Relaxed surfaces of SnAs (Fm-3m)

Miller indices refer to the conventional cell with roughly a = 5.7 Å. A slab's termination, or an adsorbate's site, needn't be the most stable one. Unless it was free, the lattice is the bulk crystal's, which may come from another functional.

A (111) slab (5 As and 5 Sn atoms), relaxed in r2SCAN+rVV10 with the first 4 atoms held:
10
Lattice="4.048 0 0 -2.024 3.5057 0 0 0 29.1535" pbc="T T F"
Sn 0 2.337 12.098
As 0 0 13.75
Sn 2.024 1.169 15.403
As 0 2.337 17.056
As 0 0 6.892
Sn 2.024 1.169 8.099
As 2.024 1.169 10.72
Sn 0 0 18.685
As 2.024 1.169 20.559
Sn 0 2.337 22.061

A (100) slab (5 As and 5 Sn atoms), relaxed in r2SCAN+rVV10:
10
Lattice="4.048 0 0 0 4.048 0 0 0 25.7296" pbc="T T F"
As 2.024 2.024 7.142
Sn 0 0 7.267
Sn 2.024 2.024 9.93
As 0 0 9.997
Sn 0 0 12.865
As 2.024 2.024 12.865
As 0 0 15.732
Sn 2.024 2.024 15.8
Sn 0 0 18.463
As 2.024 2.024 18.588

A (310) slab (30 As and 30 Sn atoms), relaxed in r2SCAN+rVV10:
60
Lattice="5.7248 0 0 0 18.1034 0 0 0 27.8575" pbc="T T F"
As 2.862 0.079 7.063
Sn 0 0.115 7.307
As 0 11.698 7.971
As 0 2.765 8.071
Sn 2.862 11.884 8.128
Sn 2.862 2.583 8.153
As 2.862 5.422 8.933
Sn 0 14.257 8.931
As 2.862 14.495 8.967
Sn 0 5.388 9.112
Sn 2.862 17.226 9.633
As 0 8.158 9.756
Sn 2.862 8.047 9.948
As 0 17.242 9.855
Sn 0 10.865 10.574
Sn 0 1.79 10.711
As 2.862 10.879 10.694
As 2.862 1.85 10.795
Sn 2.862 4.573 11.611
As 0 13.609 11.617
Sn 2.862 13.649 11.609
As 0 4.588 11.719
Sn 0 7.333 12.409
As 2.862 7.288 12.578
Sn 0 16.293 12.626
As 2.862 16.35 12.586
Sn 2.862 10 13.437
As 0 0.908 13.508
Sn 2.862 0.91 13.528
As 0 9.968 13.474
Sn 0 12.667 14.33
As 2.862 12.67 14.349
Sn 0 3.577 14.42
As 2.862 3.609 14.384
Sn 2.862 15.388 15.232
As 0 6.289 15.28
As 0 15.331 15.272
Sn 2.862 6.244 15.448
As 2.862 8.99 16.138
Sn 0 9.004 16.246
Sn 0 18.032 16.249
As 2.862 18.072 16.24
As 0 11.728 17.063
Sn 2.862 11.787 17.146
As 0 2.698 17.164
Sn 2.862 2.712 17.284
Sn 0 5.531 17.91
As 2.862 14.439 18.002
As 2.862 5.42 18.102
Sn 0 14.455 18.225
Sn 2.862 8.19 18.745
As 0 8.156 18.925
As 0 17.186 18.891
Sn 2.862 17.424 18.927
Sn 0 1.694 19.729
Sn 0 10.994 19.704
As 2.862 10.813 19.786
As 2.862 1.879 19.887
Sn 2.862 13.462 20.551
As 0 13.498 20.795

A (310) slab (15 As and 15 Sn atoms), relaxed in r2SCAN+rVV10:
30
Lattice="5.7248 0 0 0 9.0517 0 0 0 26.9524" pbc="T T F"
As 2.862 9.034 7.084
Sn 0 0.103 7.279
Sn 2.862 2.528 8.106
As 0 2.721 8.07
As 2.862 5.417 8.92
Sn 0 5.388 9.024
Sn 2.862 8.087 9.663
As 0 8.17 9.85
Sn 0 1.858 10.724
As 2.862 1.847 10.762
Sn 2.862 4.574 11.588
As 0 4.591 11.655
Sn 0 7.278 12.581
As 2.862 7.273 12.595
As 0 0.905 13.476
Sn 2.862 0.905 13.476
Sn 0 3.584 14.371
As 2.862 3.589 14.357
As 0 6.271 15.297
Sn 2.862 6.288 15.364
Sn 0 9.004 16.229
As 2.862 9.015 16.19
As 0 2.692 17.102
Sn 2.862 2.775 17.289
Sn 0 5.474 17.928
As 2.862 5.445 18.032
Sn 2.862 8.334 18.847
As 0 8.141 18.882
Sn 0 1.707 19.674
As 2.862 1.828 19.868

A (511) slab (28 As and 28 Sn atoms), relaxed in r2SCAN+rVV10:
56
Lattice="4.048 0 0 0 21.0342 0 0 0 29.7043" pbc="T T F"
As 0 0.897 7.123
Sn 0 13.249 7.712
Sn 2.024 2.506 7.841
As 0 4.737 8.243
As 2.024 15.056 8.2
Sn 0 17.115 8.79
Sn 2.024 6.509 8.981
As 0 8.5 9.357
As 2.024 19.117 9.362
Sn 0 21.005 9.658
Sn 2.024 10.441 9.991
As 0 12.424 10.372
As 2.024 1.998 10.54
Sn 0 3.888 10.898
Sn 2.024 14.419 10.877
As 0 16.371 11.482
As 2.024 5.85 11.621
Sn 2.024 18.366 11.989
Sn 0 7.807 12.07
As 2.024 9.758 12.632
As 0 20.295 12.66
Sn 2.024 1.169 13.228
Sn 0 11.71 13.248
As 0 3.147 13.745
As 2.024 13.659 13.746
Sn 0 15.612 14.237
Sn 2.024 5.041 14.395
As 2.024 17.539 14.831
As 0 7.001 14.874
Sn 0 19.499 15.309
Sn 2.024 8.928 15.467
As 2.024 0.359 15.96
As 0 10.881 15.959
Sn 0 2.337 16.477
Sn 2.024 12.83 16.457
As 2.024 4.244 17.045
As 0 14.782 17.073
Sn 2.024 16.733 17.634
Sn 0 6.174 17.716
As 0 18.69 18.083
As 2.024 8.169 18.223
Sn 0 10.121 18.827
Sn 2.024 20.652 18.807
As 0 1.508 19.164
As 2.024 12.116 19.333
Sn 0 14.099 19.713
Sn 2.024 3.535 20.047
As 0 5.423 20.342
As 2.024 16.04 20.347
Sn 0 18.031 20.724
Sn 2.024 7.425 20.914
As 0 9.484 21.504
As 2.024 19.803 21.461
Sn 0 1 21.863
Sn 2.024 11.291 21.992
As 2.024 2.609 22.581

A (210) slab (12 As and 12 Sn atoms), relaxed in r2SCAN+rVV10:
24
Lattice="5.7248 0 0 -2.8624 6.4005 0 0 0 28.3611" pbc="T T F"
As 2.862 0.002 7.057
Sn 0 0.085 7.294
Sn 2.862 2.368 8.43
As 0 2.603 8.392
Sn 0 5.18 9.487
As 2.862 5.175 9.707
Sn 0 1.332 10.867
As 2.862 1.332 10.974
Sn 2.862 3.832 12.28
As 0 3.872 12.27
As 0 0.027 13.57
Sn 0 6.367 13.609
As 2.862 2.534 14.791
Sn 0 2.594 14.753
As 0 5.089 16.091
Sn 2.862 5.128 16.081
As 0 1.229 17.387
Sn 2.862 1.229 17.494
As 2.862 3.786 18.655
Sn 0 3.78 18.874
Sn 0 0.192 19.931
As 0 6.358 19.969
Sn 2.862 2.475 21.067
As 0 2.558 21.304
